Relaxed structures: Fm-3m Ir(100) on Fm-3m MgO(100)

5 cells of Ir(100) on 4 of MgO(100), with [031] along [011]; the film is strained by −2.3% and −2.3% in the plane and +1.8% along its normal. The learned potential PET-MAD placed the film on the substrate, for up to three pairs of terminations. DFT then relaxed up to 6 Å on each side of the interface, with the rest of the substrate held and the rest of the film rigid, and the same atoms of each slab alone.

The strained slab of Fm-3m Ir(100) alone (Ir35), relaxed in r2SCAN+rVV10:
35
Lattice="5.9181 0 0 0 5.9181 0 0 0 25.6" pbc="T T F"
Ir 5.051 0.302 7.011
Ir 1.5 1.486 7.011
Ir 3.867 2.669 7.011
Ir 0.316 3.852 7.011
Ir 2.683 5.036 7.011
Ir 3.271 0.894 8.885
Ir 5.639 2.078 8.886
Ir 2.088 3.261 8.885
Ir 4.455 4.445 8.885
Ir 0.904 5.629 8.884
Ir 5.044 0.303 10.84
Ir 1.494 1.487 10.84
Ir 3.861 2.671 10.84
Ir 0.31 3.854 10.84
Ir 2.677 5.038 10.84
Ir 3.268 0.896 12.8
Ir 5.635 2.08 12.8
Ir 2.084 3.263 12.8
Ir 4.452 4.447 12.8
Ir 0.901 5.631 12.8
Ir 5.044 0.303 14.761
Ir 1.493 1.487 14.761
Ir 3.861 2.671 14.761
Ir 0.31 3.854 14.761
Ir 2.677 5.038 14.761
Ir 3.272 0.894 16.715
Ir 5.639 2.078 16.715
Ir 2.088 3.261 16.715
Ir 4.455 4.445 16.715
Ir 0.904 5.629 16.715
Ir 5.051 0.302 18.589
Ir 1.5 1.485 18.589
Ir 3.867 2.669 18.589
Ir 0.316 3.852 18.589
Ir 2.683 5.036 18.589
